Relaxed structures from a DFT study of interstitial B at the coincidence interface of RuAl(110) with Ta-terminated WC-type TaN(0001)

They can include metastable forms and reference structures, such as a clean host or a free molecule. Learned potentials proposed many of the starting structures, and made any amorphous part.

A periodic cell (Al72BN60Ru72Ta80), relaxed in r2SCAN with the first 64 atoms held:
285
Lattice="5.9655 8.4365 0 -11.931 8.4365 0 0.6049 -0.4314 24.0188" pbc="T T T"
Ru -0.198 3.877 0.05
Ru 2.674 3.873 0.046
Ru -9.371 7.977 0.029
Ru 2.785 8.096 0.05
Ru 5.657 8.091 0.046
Ru -6.388 12.195 0.029
Ru -3.021 3.96 0.136
Ru -6.536 7.944 0.085
Ru -0.039 8.178 0.136
Ru -3.553 12.163 0.085
Al -7.869 5.762 0.229
Al -4.887 9.981 0.229
Al 1.196 1.733 0.281
Al -4.742 5.963 0.293
Al 4.179 5.951 0.281
Al -1.648 6.105 0.28
Al -1.759 10.181 0.293
Al 1.334 10.323 0.28
Al -1.744 1.773 0.514
Al 1.239 5.992 0.514
Al -7.832 10.123 0.498
Al -4.849 14.341 0.498
N -7.121 5.087 20.329
N -4.138 9.305 20.329
N 0.288 2.91 20.411
N 2.993 4.179 20.408
N -2.124 4.574 20.388
N 0.577 5.854 20.417
N -4.454 6.329 20.361
N -9.497 6.762 20.38
N 3.271 7.128 20.411
N -1.829 7.568 20.38
N -6.803 8.029 20.374
N 5.976 8.397 20.408
N 0.858 8.792 20.388
N -9.223 9.69 20.395
N 3.56 10.072 20.417
N -1.472 10.547 20.361
N -6.514 10.981 20.38
N 1.154 11.786 20.38
N -3.82 12.247 20.374
N -6.24 13.908 20.395
Ta -5.48 4.962 21.841
Ta -7.744 6.663 21.811
Ta -5.074 7.925 21.828
Ta -2.498 9.18 21.841
Ta -4.761 10.881 21.811
Ta -2.091 12.143 21.828
Ta -0.699 1.495 21.908
Ta 2.005 2.802 21.868
Ta -3.192 3.158 21.86
Ta -0.463 4.375 21.855
Ta 2.284 5.713 21.908
Ta -2.798 6.119 21.855
Ta 4.987 7.02 21.868
Ta -0.21 7.376 21.86
Ta -10.173 8.265 21.854
Ta 2.52 8.593 21.855
Ta -7.499 9.578 21.879
Ta 0.185 10.337 21.855
Ta -7.19 12.484 21.854
Ta -4.517 13.796 21.879
Ru -2.602 7.623 24.012
Ru 0.381 11.841 24.012
Al -4.737 3.882 2.282
Ru -6.276 5.936 2.278
Ru -3.238 5.973 2.317
Al -10.749 8.017 2.332
Al -4.768 8.024 2.263
Al -1.752 8.1 2.285
Ru -6.258 10.117 2.333
Ru -3.294 10.152 2.279
Ru -0.254 10.19 2.316
Al -7.767 12.236 2.329
Al -1.781 12.242 2.258
Ru -3.275 14.336 2.332
Ru -0.239 1.738 2.408
Al -1.71 3.862 2.388
Al 1.213 3.88 2.352
Ru -0.284 5.99 2.384
Ru 2.743 5.957 2.408
Al -7.812 8.032 2.359
Al 1.27 8.08 2.387
Al 4.197 8.098 2.355
Ru -9.305 10.165 2.389
Ru 2.699 10.208 2.384
Al -4.831 12.25 2.357
Ru -6.321 14.383 2.389
Ru -3.265 3.849 4.439
Al -7.735 5.937 4.439
Al -4.759 5.945 4.426
Ru -9.251 8.048 4.433
Ru -6.239 8.041 4.403
Ru -3.261 8.053 4.407
Ru -0.278 8.068 4.447
Al -4.754 10.153 4.44
Al -1.77 10.16 4.426
Ru -6.272 12.265 4.43
Ru -3.248 12.257 4.39
Ru -0.277 12.272 4.406
Al -1.766 1.744 4.51
Al 1.2 1.739 4.535
Ru 2.701 3.843 4.452
Ru -0.275 3.858 4.48
Al -1.776 5.959 4.497
Al 1.215 5.964 4.507
Al 4.183 5.96 4.533
Ru 2.704 8.078 4.48
Ru 5.685 8.06 4.456
Al -7.742 10.152 4.457
Al 1.206 10.177 4.499
Al -4.755 14.37 4.454
Al -4.715 12.268 6.44
Al -4.753 3.823 6.541
Ru -6.251 5.928 6.547
Al -4.76 8.044 6.518
Al -1.767 8.039 6.544
Al -7.726 8.054 6.479
Ru -3.26 10.142 6.541
Al -1.77 12.26 6.516
Ru -0.285 1.754 6.617
Al -1.802 3.848 6.574
Al 1.241 3.855 6.576
Ru -3.279 5.94 6.578
Ru -0.28 5.95 6.617
Ru 2.695 5.972 6.61
Al -10.71 8.073 6.551
Al 1.199 8.064 6.602
Al 4.202 8.07 6.568
Ru -9.204 10.177 6.577
Ru -6.239 10.166 6.554
Ru -0.289 10.154 6.587
Ru 2.703 10.165 6.622
Al -7.753 12.294 6.55
Ru -6.215 14.391 6.571
Ru -3.249 14.384 6.554
Ru -6.122 12.276 8.543
Al -4.826 5.918 8.642
Al 4.274 5.973 8.636
Ru -6.3 8.05 8.622
Ru -9.151 8.077 8.625
Al -1.837 10.134 8.643
Ru -3.307 12.266 8.611
Al 1.286 1.764 8.656
Ru -3.296 3.827 8.735
Ru -0.288 3.86 8.672
Ru 2.724 3.893 8.724
Al -7.742 5.907 8.668
Al -1.799 5.919 8.734
Al 1.221 5.986 8.749
Ru -3.268 8.004 8.655
Ru -0.307 8.041 8.749
Ru 2.733 8.064 8.731
Ru 5.703 8.099 8.672
Al -4.745 10.107 8.659
Al 1.203 10.124 8.748
Al -7.704 10.214 8.67
Ru -0.279 12.22 8.661
Al -4.704 14.444 8.67
Al -1.766 1.758 8.755
Al -7.431 12.331 10.44
Al -4.82 8.001 10.509
Al -10.628 8.124 10.515
Al -1.832 12.228 10.509
Al -1.769 3.841 10.735
Al 1.072 3.977 10.699
Al -7.733 8.075 10.744
Al 1.235 8.054 10.742
Al -4.702 12.282 10.732
Al -4.879 3.647 10.784
Al -1.926 7.885 10.78
Al 4.322 8.206 10.764
Ru -0.043 1.791 10.904
Ru -3.542 5.83 10.924
Ru 2.986 6.013 10.893
Ru -0.552 10.046 10.929
Ru -6.371 5.869 10.985
Ru -0.283 5.974 11.04
Ru -3.38 10.087 10.979
Ru -6.229 10.158 10.968
Ru 2.76 10.153 11.049
Ru -9.113 10.329 10.975
Ru -3.26 14.417 10.972
Ru -6.109 14.473 10.986
B 2.897 4.007 11.728
Ta -5.115 7.887 13.149
Ta -10.249 8.266 13.14
Ta -2.133 12.113 13.146
Ta -7.257 12.46 13.135
Ta -0.826 1.462 13.212
Ta -3.102 3.261 13.214
Ta -0.453 4.427 13.229
Ta -5.361 4.972 13.22
Ta 2.16 5.629 13.23
Ta -2.694 6.229 13.212
Ta -7.783 6.589 13.179
Ta 4.898 6.907 13.211
Ta -0.115 7.48 13.208
Ta 2.565 8.626 13.206
Ta -2.376 9.191 13.224
Ta -7.545 9.559 13.184
Ta 0.294 10.443 13.21
Ta -4.796 10.8 13.176
Ta -4.545 13.786 13.173
Ta 1.882 2.72 13.256
N -7.112 5.081 14.646
N -6.837 8.015 14.636
N 5.935 8.384 14.644
N -4.13 9.298 14.647
N -6.555 10.937 14.643
N -3.853 12.233 14.635
N -3.571 15.158 14.633
N 0.237 2.88 14.703
N -4.742 3.389 14.713
N 2.943 4.165 14.681
N -2.083 4.628 14.703
N 0.546 5.871 14.694
N -4.42 6.339 14.658
N 3.237 7.091 14.681
N -1.758 7.608 14.713
N 0.909 8.843 14.691
N -9.259 9.667 14.657
N 3.526 10.084 14.689
N -1.435 10.558 14.656
N -6.278 13.887 14.652
Ta -0.716 1.497 16.103
Ta 1.971 2.772 16.105
Ta -3.079 3.214 16.106
Ta -0.409 4.46 16.11
Ta -5.449 4.926 16.087
Ta 2.268 5.719 16.108
Ta -2.768 6.184 16.098
Ta -7.841 6.609 16.063
Ta 4.957 6.99 16.086
Ta -0.094 7.434 16.105
Ta -5.148 7.882 16.056
Ta -10.248 8.264 16.059
Ta 2.576 8.675 16.101
Ta -2.465 9.145 16.087
Ta -7.553 9.546 16.07
Ta 0.217 10.4 16.095
Ta -4.857 10.828 16.063
Ta -2.164 12.1 16.054
Ta -7.263 12.482 16.068
Ta -4.57 13.763 16.067
N 0.286 2.908 17.549
N 2.983 4.185 17.54
N -2.09 4.612 17.543
N -7.145 5.062 17.503
N 0.591 5.868 17.549
N -4.462 6.33 17.516
N 3.273 7.127 17.544
N -1.784 7.58 17.533
N -6.842 8.018 17.506
N 5.964 8.401 17.533
N 0.894 8.83 17.539
N -4.162 9.28 17.504
N -9.24 9.673 17.526
N 3.573 10.083 17.546
N -1.478 10.548 17.515
N -6.555 10.956 17.512
N 1.198 11.797 17.533
N -3.858 12.236 17.505
N -6.257 13.893 17.521
N -3.573 15.174 17.509
Ta -7.833 6.616 18.939
Ta -5.147 7.881 18.943
Ta -4.85 10.834 18.939
Ta -2.164 12.099 18.942
Ta -0.704 1.504 18.998
Ta 1.99 2.78 18.981
Ta -3.091 3.194 18.979
Ta -0.408 4.459 18.986
Ta -5.453 4.919 18.954
Ta 2.28 5.723 18.999
Ta -2.782 6.163 18.968
Ta 4.973 6.999 18.976
Ta -0.108 7.413 18.979
Ta -10.231 8.282 18.964
Ta 2.575 8.677 18.983
Ta -2.47 9.138 18.954
Ta -7.536 9.561 18.969
Ta 0.201 10.38 18.967
Ta -7.247 12.501 18.965
Ta -4.553 13.78 18.967

A periodic cell (Al72BN60Ru72Ta80), relaxed in r2SCAN with the first 64 atoms held:
285
Lattice="5.9655 8.4365 0 -11.931 8.4365 0 0.6049 -0.4314 24.0188" pbc="T T T"
Ru -0.198 3.877 0.05
Ru 2.674 3.873 0.046
Ru -9.371 7.977 0.029
Ru 2.785 8.096 0.05
Ru 5.657 8.091 0.046
Ru -6.388 12.195 0.029
Ru -3.021 3.96 0.136
Ru -6.536 7.944 0.085
Ru -0.039 8.178 0.136
Ru -3.553 12.163 0.085
Al -7.869 5.762 0.229
Al -4.887 9.981 0.229
Al 1.196 1.733 0.281
Al -4.742 5.963 0.293
Al 4.179 5.951 0.281
Al -1.648 6.105 0.28
Al -1.759 10.181 0.293
Al 1.334 10.323 0.28
Al -1.744 1.773 0.514
Al 1.239 5.992 0.514
Al -7.832 10.123 0.498
Al -4.849 14.341 0.498
N -7.121 5.087 20.329
N -4.138 9.305 20.329
N 0.288 2.91 20.411
N 2.993 4.179 20.408
N -2.124 4.574 20.388
N 0.577 5.854 20.417
N -4.454 6.329 20.361
N -9.497 6.762 20.38
N 3.271 7.128 20.411
N -1.829 7.568 20.38
N -6.803 8.029 20.374
N 5.976 8.397 20.408
N 0.858 8.792 20.388
N -9.223 9.69 20.395
N 3.56 10.072 20.417
N -1.472 10.547 20.361
N -6.514 10.981 20.38
N 1.154 11.786 20.38
N -3.82 12.247 20.374
N -6.24 13.908 20.395
Ta -5.48 4.962 21.841
Ta -7.744 6.663 21.811
Ta -5.074 7.925 21.828
Ta -2.498 9.18 21.841
Ta -4.761 10.881 21.811
Ta -2.091 12.143 21.828
Ta -0.699 1.495 21.908
Ta 2.005 2.802 21.868
Ta -3.192 3.158 21.86
Ta -0.463 4.375 21.855
Ta 2.284 5.713 21.908
Ta -2.798 6.119 21.855
Ta 4.987 7.02 21.868
Ta -0.21 7.376 21.86
Ta -10.173 8.265 21.854
Ta 2.52 8.593 21.855
Ta -7.499 9.578 21.879
Ta 0.185 10.337 21.855
Ta -7.19 12.484 21.854
Ta -4.517 13.796 21.879
Ru -2.602 7.623 24.012
Ru 0.381 11.841 24.012
Al -4.739 3.884 2.288
Ru -6.283 5.934 2.28
Ru -3.243 5.976 2.317
Al -10.762 8.02 2.325
Al -4.777 8.025 2.264
Al -1.757 8.102 2.285
Al 4.194 8.1 2.349
Ru -6.265 10.119 2.334
Ru -3.3 10.153 2.28
Ru -0.261 10.195 2.318
Al -7.776 12.238 2.33
Al -1.795 12.243 2.266
Ru -3.282 14.337 2.332
Ru -0.246 1.743 2.407
Al -1.722 3.865 2.389
Al 1.209 3.882 2.354
Ru -0.29 5.992 2.383
Ru 2.738 5.96 2.406
Al -7.817 8.032 2.357
Al 1.261 8.084 2.388
Ru -9.31 10.166 2.388
Ru 2.694 10.211 2.383
Al -4.835 12.25 2.358
Ru -6.327 14.383 2.387
Al -7.758 5.935 4.44
Al -4.767 5.947 4.428
Ru -9.274 8.047 4.42
Ru -6.253 8.04 4.405
Ru -3.274 8.058 4.406
Ru -0.291 8.077 4.448
Al -4.77 10.152 4.444
Al -1.787 10.167 4.43
Ru -6.283 12.264 4.429
Ru -3.273 12.257 4.408
Ru -0.291 12.277 4.408
Al 1.185 1.745 4.533
Al -1.775 1.754 4.509
Ru 2.689 3.846 4.456
Ru -3.27 3.857 4.452
Ru -0.289 3.866 4.477
Al -1.784 5.968 4.498
Al 1.21 5.971 4.503
Al 4.174 5.96 4.531
Ru 2.701 8.085 4.468
Ru 5.671 8.064 4.455
Al -7.758 10.151 4.455
Al 1.2 10.187 4.5
Al -4.776 14.368 4.456
Ru -6.278 5.938 6.539
Al -7.787 8.046 6.452
Al -4.754 8.041 6.528
Al -10.729 8.074 6.545
Ru -3.288 10.15 6.549
Al -7.739 12.29 6.546
Al -4.781 12.261 6.483
Al -1.791 12.26 6.524
Ru -0.301 1.758 6.621
Al -4.773 3.837 6.551
Al -1.782 3.867 6.606
Al 1.194 3.862 6.566
Ru -3.285 5.943 6.581
Ru -0.279 5.974 6.61
Ru 2.691 5.972 6.611
Al -1.807 8.049 6.553
Al 1.221 8.083 6.568
Al 4.18 8.081 6.561
Ru -6.268 10.148 6.555
Ru -9.23 10.184 6.573
Ru -0.301 10.161 6.581
Ru 2.701 10.2 6.623
Ru -6.241 14.4 6.578
Ru -3.29 14.366 6.557
Al -4.858 5.934 8.615
Ru -9.203 8.06 8.623
Ru -6.377 8.05 8.559
Al -1.854 10.135 8.634
Ru -3.354 12.247 8.625
Ru -6.21 12.276 8.63
Al 1.26 1.759 8.661
Ru -0.264 3.884 8.737
Ru 2.697 3.884 8.658
Al -7.789 5.891 8.659
Al -1.772 5.937 8.721
Al 1.234 5.996 8.748
Al 4.248 5.977 8.66
Ru -3.292 8.002 8.726
Ru -0.271 8.071 8.675
Ru 2.725 8.101 8.719
Ru 5.672 8.106 8.663
Al -4.791 10.115 8.655
Al -7.748 10.219 8.677
Al 1.207 10.17 8.738
Ru -0.311 12.233 8.668
Al -4.754 14.421 8.683
Al -1.77 1.797 8.763
Ru -3.303 3.882 8.761
Al -5.071 8.016 10.456
Al -10.703 8.107 10.528
Al -1.89 12.231 10.505
Al -7.714 12.335 10.527
Al -1.586 7.894 10.69
Al -7.79 8.056 10.737
Al 1.237 8.11 10.738
Al -4.754 12.274 10.742
Al -4.879 3.671 10.778
Al -1.768 3.893 10.753
Al 1.372 3.981 10.765
Al 4.318 8.23 10.768
Ru -0.045 1.873 10.917
Ru -3.578 5.931 10.906
Ru 2.945 6.092 10.915
Ru -0.553 10.128 10.909
Ru -6.407 5.837 10.983
Ru -0.153 5.929 11.04
Ru -3.411 9.949 10.996
Ru -9.145 10.197 10.986
Ru -6.278 10.233 10.979
Ru 2.756 10.188 11.041
Ru -6.16 14.414 10.991
Ru -3.295 14.418 10.977
B -3.392 7.887 11.724
Ta -2.133 12.103 13.141
Ta -0.797 1.465 13.214
Ta 1.92 2.688 13.213
Ta -3.081 3.258 13.215
Ta -0.406 4.417 13.21
Ta -5.362 4.958 13.224
Ta 2.191 5.68 13.214
Ta -2.66 6.2 13.221
Ta -7.808 6.572 13.183
Ta 4.905 6.908 13.208
Ta -0.056 7.47 13.224
Ta -5.146 7.88 13.16
Ta -10.25 8.247 13.152
Ta 2.579 8.638 13.211
Ta -2.334 9.196 13.245
Ta -7.556 9.559 13.177
Ta 0.315 10.44 13.209
Ta -4.81 10.825 13.188
Ta -7.267 12.468 13.154
Ta -4.567 13.768 13.179
N -7.111 5.074 14.646
N -6.847 8.01 14.64
N -4.124 9.29 14.643
N -6.55 10.935 14.638
N -3.854 12.225 14.642
N -6.272 13.884 14.65
N -3.57 15.151 14.639
N 0.263 2.878 14.687
N -4.731 3.389 14.712
N 2.966 4.165 14.657
N -2.062 4.628 14.697
N 0.565 5.865 14.689
N -4.413 6.337 14.651
N 3.25 7.098 14.685
N -1.754 7.603 14.698
N 5.948 8.384 14.654
N 0.926 8.843 14.7
N -9.256 9.665 14.65
N 3.543 10.087 14.688
N -1.416 10.563 14.668
Ta -0.704 1.5 16.102
Ta 1.982 2.773 16.09
Ta -3.068 3.215 16.105
Ta -0.395 4.46 16.105
Ta -5.442 4.924 16.087
Ta 2.28 5.717 16.102
Ta -2.759 6.18 16.097
Ta -7.838 6.605 16.065
Ta 4.965 6.99 16.089
Ta -0.085 7.432 16.105
Ta -5.146 7.879 16.057
Ta -10.244 8.262 16.064
Ta 2.589 8.677 16.105
Ta -2.457 9.142 16.091
Ta -7.549 9.543 16.071
Ta 0.227 10.399 16.098
Ta -4.852 10.822 16.066
Ta -2.159 12.097 16.056
Ta -7.259 12.48 16.065
Ta -4.565 13.76 16.071
N 0.296 2.909 17.544
N 2.987 4.183 17.535
N -2.082 4.611 17.539
N -7.141 5.059 17.504
N 0.599 5.866 17.545
N -4.456 6.328 17.515
N 3.279 7.127 17.544
N -1.779 7.577 17.532
N -6.839 8.015 17.506
N 5.97 8.402 17.535
N 0.901 8.829 17.54
N -4.157 9.277 17.503
N -9.236 9.674 17.522
N 3.582 10.085 17.545
N -1.472 10.547 17.516
N -6.552 10.953 17.511
N 1.205 11.796 17.533
N -3.855 12.233 17.506
N -6.253 13.892 17.523
N -3.569 15.172 17.511
Ta -7.831 6.615 18.94
Ta -5.145 7.88 18.943
Ta -4.848 10.833 18.94
Ta -2.162 12.098 18.943
Ta -0.7 1.505 18.998
Ta 1.993 2.781 18.977
Ta -3.088 3.193 18.979
Ta -0.404 4.459 18.985
Ta -5.451 4.918 18.954
Ta 2.283 5.723 18.998
Ta -2.779 6.162 18.968
Ta 4.976 6.999 18.977
Ta -0.105 7.412 18.979
Ta -10.228 8.282 18.965
Ta 2.578 8.677 18.985
Ta -2.468 9.136 18.955
Ta -7.534 9.561 18.969
Ta 0.204 10.38 18.968
Ta -7.245 12.5 18.965
Ta -4.551 13.779 18.969

A periodic cell (Al72BN60Ru72Ta80), relaxed in r2SCAN with the first 64 atoms held:
285
Lattice="5.9655 8.4365 0 -11.931 8.4365 0 0.6049 -0.4314 24.0188" pbc="T T T"
Ru -0.198 3.877 0.05
Ru 2.674 3.873 0.046
Ru -9.371 7.977 0.029
Ru 2.785 8.096 0.05
Ru 5.657 8.091 0.046
Ru -6.388 12.195 0.029
Ru -3.021 3.96 0.136
Ru -6.536 7.944 0.085
Ru -0.039 8.178 0.136
Ru -3.553 12.163 0.085
Al -7.869 5.762 0.229
Al -4.887 9.981 0.229
Al 1.196 1.733 0.281
Al -4.742 5.963 0.293
Al 4.179 5.951 0.281
Al -1.648 6.105 0.28
Al -1.759 10.181 0.293
Al 1.334 10.323 0.28
Al -1.744 1.773 0.514
Al 1.239 5.992 0.514
Al -7.832 10.123 0.498
Al -4.849 14.341 0.498
N -7.121 5.087 20.329
N -4.138 9.305 20.329
N 0.288 2.91 20.411
N 2.993 4.179 20.408
N -2.124 4.574 20.388
N 0.577 5.854 20.417
N -4.454 6.329 20.361
N -9.497 6.762 20.38
N 3.271 7.128 20.411
N -1.829 7.568 20.38
N -6.803 8.029 20.374
N 5.976 8.397 20.408
N 0.858 8.792 20.388
N -9.223 9.69 20.395
N 3.56 10.072 20.417
N -1.472 10.547 20.361
N -6.514 10.981 20.38
N 1.154 11.786 20.38
N -3.82 12.247 20.374
N -6.24 13.908 20.395
Ta -5.48 4.962 21.841
Ta -7.744 6.663 21.811
Ta -5.074 7.925 21.828
Ta -2.498 9.18 21.841
Ta -4.761 10.881 21.811
Ta -2.091 12.143 21.828
Ta -0.699 1.495 21.908
Ta 2.005 2.802 21.868
Ta -3.192 3.158 21.86
Ta -0.463 4.375 21.855
Ta 2.284 5.713 21.908
Ta -2.798 6.119 21.855
Ta 4.987 7.02 21.868
Ta -0.21 7.376 21.86
Ta -10.173 8.265 21.854
Ta 2.52 8.593 21.855
Ta -7.499 9.578 21.879
Ta 0.185 10.337 21.855
Ta -7.19 12.484 21.854
Ta -4.517 13.796 21.879
Ru -2.602 7.623 24.012
Ru 0.381 11.841 24.012
Al -4.746 3.883 2.286
Ru -6.287 5.934 2.279
Ru -3.248 5.975 2.317
Al -10.762 8.019 2.329
Al -4.781 8.024 2.264
Al -1.764 8.101 2.287
Ru -6.267 10.117 2.332
Ru -3.304 10.152 2.279
Ru -0.265 10.193 2.317
Al -7.779 12.237 2.329
Al -1.797 12.242 2.263
Ru -3.285 14.336 2.332
Ru -0.25 1.741 2.405
Al -1.728 3.864 2.386
Al 1.203 3.881 2.352
Ru -0.295 5.992 2.381
Ru 2.732 5.96 2.406
Al -7.823 8.031 2.357
Al 1.255 8.082 2.386
Al 4.186 8.099 2.352
Ru -9.314 10.165 2.385
Ru 2.687 10.209 2.38
Al -4.841 12.249 2.355
Ru -6.332 14.383 2.385
Ru -3.283 3.856 4.447
Al -7.757 5.933 4.44
Al -4.779 5.946 4.43
Ru -9.272 8.044 4.429
Ru -6.261 8.039 4.404
Ru -3.284 8.056 4.409
Ru -0.3 8.074 4.448
Al -7.761 10.152 4.448
Al -4.777 10.152 4.441
Al -1.795 10.164 4.426
Ru -6.289 12.265 4.426
Ru -3.278 12.257 4.4
Ru -0.299 12.274 4.407
Al -4.781 14.37 4.45
Al -1.795 1.749 4.496
Al 1.179 1.742 4.523
Ru 2.68 3.847 4.451
Ru -0.303 3.863 4.472
Al -1.796 5.966 4.498
Al 1.191 5.967 4.502
Al 4.162 5.961 4.527
Ru 2.68 8.08 4.473
Ru 5.662 8.063 4.451
Al 1.189 10.184 4.497
Al -4.782 3.833 6.546
Ru -6.281 5.935 6.549
Al -7.763 8.049 6.477
Al -4.79 8.046 6.527
Al -1.802 8.049 6.547
Al -10.74 8.073 6.542
Ru -3.297 10.149 6.543
Al -7.758 12.296 6.539
Al -4.777 12.265 6.474
Al -1.801 12.262 6.521
Ru -3.29 14.372 6.547
Ru -0.329 1.753 6.59
Al -1.809 3.86 6.596
Al 1.176 3.856 6.552
Ru -3.301 5.945 6.585
Ru -0.305 5.965 6.618
Ru 2.66 5.974 6.603
Al 1.174 8.077 6.597
Al 4.162 8.072 6.555
Ru -9.234 10.182 6.556
Ru -6.275 10.16 6.55
Ru -0.319 10.162 6.58
Ru 2.678 10.183 6.617
Ru -6.25 14.396 6.564
Al 1.208 1.742 8.583
Ru 2.662 3.884 8.65
Al -4.859 5.928 8.642
Al 4.218 5.996 8.623
Ru -9.201 8.047 8.612
Ru -6.347 8.061 8.631
Al -1.876 10.144 8.638
Ru -6.219 12.279 8.608
Ru -3.354 12.264 8.616
Al -1.781 1.787 8.749
Ru -3.321 3.841 8.74
Ru -0.285 3.881 8.715
Al -7.777 5.9 8.664
Al -1.816 5.929 8.741
Al 1.195 6.01 8.749
Ru -3.307 8.015 8.671
Ru -0.344 8.062 8.738
Ru 2.692 8.107 8.716
Ru 5.645 8.096 8.651
Al -4.8 10.127 8.655
Al 1.164 10.148 8.739
Al -7.761 10.216 8.654
Ru -0.317 12.227 8.664
Al -4.762 14.415 8.661
Al -10.741 8.008 10.507
Al -4.869 8.014 10.516
Al -1.882 12.228 10.507
Al -7.697 12.508 10.464
Al -1.775 3.872 10.738
Al 1.181 8.112 10.736
Al -4.774 12.288 10.735
Al -4.903 3.653 10.783
Al 1.313 4.013 10.75
Al -1.925 7.874 10.783
Al -7.753 8.027 10.754
Al 4.309 8.245 10.762
Ru -9.303 10.045 10.801
Ru -0.047 1.853 10.896
Ru -3.567 5.846 10.922
Ru 2.908 6.144 10.918
Ru -0.607 10.064 10.931
Ru -6.389 5.844 10.987
Ru -0.241 5.961 11.035
Ru -3.448 10.09 10.985
Ru -6.353 10.241 10.975
Ru 2.736 10.175 11.034
Ru -6.165 14.443 10.992
Ru -3.288 14.387 10.97
B -8.118 11.096 11.896
Ta -10.248 8.244 13.143
Ta -0.804 1.478 13.202
Ta 1.941 2.7 13.207
Ta -3.084 3.267 13.208
Ta -0.402 4.416 13.199
Ta -5.353 4.962 13.223
Ta 2.179 5.701 13.211
Ta -2.682 6.218 13.201
Ta -7.781 6.562 13.189
Ta 4.914 6.943 13.211
Ta -0.107 7.481 13.21
Ta -5.125 7.882 13.154
Ta 2.566 8.646 13.203
Ta -2.375 9.19 13.22
Ta 0.301 10.437 13.206
Ta -4.79 10.791 13.189
Ta -2.121 12.101 13.15
Ta -7.184 12.51 13.195
Ta -4.534 13.786 13.183
Ta -7.524 9.454 13.262
N 2.983 4.172 14.65
N 5.955 8.393 14.647
N -3.842 12.226 14.64
N -3.559 15.153 14.645
N 0.279 2.885 14.674
N -4.729 3.386 14.709
N -2.06 4.627 14.688
N -7.102 5.069 14.656
N 0.563 5.87 14.681
N -4.41 6.335 14.659
N 3.249 7.104 14.677
N -1.749 7.606 14.706
N -6.822 7.987 14.678
N 0.917 8.846 14.693
N -4.123 9.289 14.655
N -9.249 9.662 14.653
N 3.544 10.089 14.681
N -1.427 10.552 14.658
N -6.537 10.937 14.656
N -6.253 13.917 14.673
Ta -0.699 1.504 16.095
Ta 1.989 2.776 16.089
Ta -3.065 3.215 16.101
Ta -0.392 4.461 16.098
Ta -5.438 4.92 16.089
Ta 2.284 5.72 16.098
Ta -2.755 6.179 16.092
Ta -7.832 6.6 16.076
Ta 4.97 7.002 16.092
Ta -0.083 7.433 16.101
Ta -5.132 7.873 16.066
Ta -10.235 8.267 16.066
Ta 2.588 8.681 16.1
Ta -2.456 9.14 16.087
Ta -7.539 9.544 16.094
Ta 0.226 10.398 16.094
Ta -4.847 10.824 16.072
Ta -2.155 12.093 16.059
Ta -7.25 12.488 16.079
Ta -4.557 13.765 16.075
N 0.3 2.911 17.539
N 2.989 4.186 17.534
N -2.078 4.611 17.536
N -7.137 5.057 17.508
N 0.601 5.866 17.542
N -4.451 6.325 17.518
N -9.532 6.738 17.515
N 3.28 7.13 17.541
N -1.775 7.576 17.531
N -6.833 8.013 17.517
N 5.973 8.407 17.533
N 0.903 8.83 17.538
N -4.153 9.276 17.508
N -9.233 9.678 17.526
N 3.585 10.086 17.541
N -1.47 10.544 17.517
N -6.546 10.956 17.518
N 1.208 11.795 17.532
N -3.852 12.234 17.51
N -6.249 13.899 17.526
Ta -7.829 6.615 18.944
Ta -5.142 7.879 18.947
Ta -4.845 10.834 18.943
Ta -2.16 12.098 18.944
Ta -0.699 1.506 18.996
Ta 1.994 2.782 18.977
Ta -3.086 3.194 18.977
Ta -0.403 4.459 18.982
Ta -5.449 4.917 18.955
Ta 2.283 5.724 18.996
Ta -2.777 6.161 18.966
Ta 4.976 7.001 18.978
Ta -0.103 7.412 18.977
Ta -10.227 8.284 18.966
Ta 2.579 8.678 18.983
Ta -2.466 9.136 18.955
Ta -7.532 9.562 18.975
Ta 0.205 10.379 18.967
Ta -7.244 12.503 18.968
Ta -4.549 13.78 18.971
